Relaxed structures: Ta2VMn3

In Ta2VMn3, a fraction x of the Mn atoms was replaced by Co. Every composition used one cell of 12 atoms with 6 of these sites, and the atoms and the lattice relaxed.

Ta2VMn3 (P63/mmc), spin-polarized, relaxed in PBEsol (VASP):
{"group": "P6_3/mmc", "cell": {"a": 4.869, "c": 7.726}, "sites": [["Mn", "6h", 0.1723, 0.3447, 0.75], ["Ta", "4f", "1/3", "2/3", 0.0605], ["V", "2a", 0, 0, 0]]}

Ta2VMn3 (P63/mmc), spin-polarized, relaxed in GAM (VASP) (doubtful):
{"group": "P6_3/mmc", "cell": {"a": 4.984, "c": 7.882}, "sites": [["Mn", "6h", 0.1702, 0.3403, 0.75], ["Ta", "4f", "1/3", "2/3", 0.0609], ["V", "2a", 0, 0, 0]]}

Ta2VMn2Co (Cmcm), relaxed in PBEsol (VASP):
{"group": "Cmcm", "cell": {"a": 4.788, "b": 8.593, "c": 7.598}, "sites": [["Co", "4c", 0, 0.1686, 0.75], ["Mn", "8g", 0.239, 0.4121, 0.75], ["Ta", "8f", 0, 0.3345, 0.059], ["V", "4a", 0, 0, 0]]}

Ta2VMn2Co (Cmcm), relaxed in GAM (VASP):
{"group": "Cmcm", "cell": {"a": 4.833, "b": 8.616, "c": 7.72}, "sites": [["Co", "4c", 0, 0.169, 0.25], ["Mn", "8g", 0.2402, 0.4121, 0.25], ["Ta", "8f", 0, 0.3349, 0.5602], ["V", "4a", 0, 0, 0]]}

Ta4V2MnCo5 (Amm2), spin-polarized, relaxed in PBEsol (VASP):
{"group": "Amm2", "cell": {"a": 7.595, "b": 4.846, "c": 8.371}, "sites": [["Co", "2b", 0.5, 0, 0.8287], ["Co", "4d", 0, 0.2439, 0.4183], ["Co", "4e", 0.5, 0.2419, 0.5863], ["Mn", "2a", 0, 0, 0.1789], ["Ta", "4c", 0.1892, 0, 0.6641], ["Ta", "4c", 0.3127, 0, 0.3292], ["V", "4c", 0.2516, 0, 0.9983]]}

Ta2VCo3 (P63/mmc), relaxed in GAM (VASP):
{"group": "P6_3/mmc", "cell": {"a": 4.872, "c": 7.685}, "sites": [["Co", "6h", 0.1713, 0.3427, 0.75], ["Ta", "4f", "1/3", "2/3", 0.0618], ["V", "2a", 0, 0, 0]]}
